Hf3Zr5C4S2O2 (Pm)

This crystal was derived from Zr4C2NO (R-3m; itself a constructed crystal) by replacing N by S, then replacing 37.5% of the Zr by Hf in an ordered pattern.

How was it computed?
r2SCAN: meta-GGA DFT (VASP), gave the structure
PBEsol: plane-wave DFT (Quantum ESPRESSO), relaxed for itself
SevenNet-l3i5: machine-learned potential, relaxed for itself

Computing times, on virtual CPUs of a shared Intel Xeon server
Method | k-points | One run
r2SCAN (VASP) | 9×5×3 | not given
r2SCAN (GPAW) | 9×5×3 | 12 min on 8 CPUs
PBEsol (Quantum ESPRESSO) | 9×5×3 | not given
OFR2 (VASP) | 9×5×3 | not given
SevenNet-l3i5 | n/a | under 1 s on 1 CPU
One run is the wall time to compute the 16-atom cell from scratch, at fixed geometry with those k-points, plus any analysis of its bands, orbitals and charges, which differs between methods.

The formation energy's elemental references include diamond-cubic C and the S8 molecule. The density of states is a broadened average over interpolated bands, and can be 20% or more from the value at the Fermi level itself.

Where are the atoms?
The crystal is monoclinic (Pm). Its primitive cell in fractional coordinates:
a, b, c = 3.345, 5.806, 11.6 Å; α, β, γ = 99.71°, 90°, 90°
C 0 0.7485 0.2326
C 0.5 0.2404 0.2338
C 0 0.2563 0.7697
C 0.5 0.7568 0.7688
S 0.5 0.9988 0.5005
S 0 0.5012 0.5003
O 0 0.9838 0.9978
O 0.5 0.5133 0.9965
Hf 0 0.8901 0.6644
Hf 0 0.1137 0.3373
Hf 0 0.6239 0.8723
Zr 0.5 0.3847 0.6614
Zr 0.5 0.6117 0.338
Zr 0.5 0.1273 0.8763
Zr 0.5 0.8749 0.125
Zr 0 0.3747 0.1252

What does the calculation predict?
Method | Formation energy (eV/atom) | Volume per atom (Å³) | Bulk modulus (GPa) | Density of states within 0.4 eV of E_F (states/eV per atom)
r2SCAN | −1.741 | 13.88 | n/a | 0.27
PBEsol | −1.635 | 13.53 | n/a | 0.29
SevenNet-l3i5 | −1.533 | 14.10 | 192 | n/a

It has no band gap in r2SCAN, and the states at the Fermi level are mainly Zr d and Hf d.

What is known of its stability?
At 0 K, SevenNet-l3i5 finds no imaginary vibration in a supercell of 32 atoms.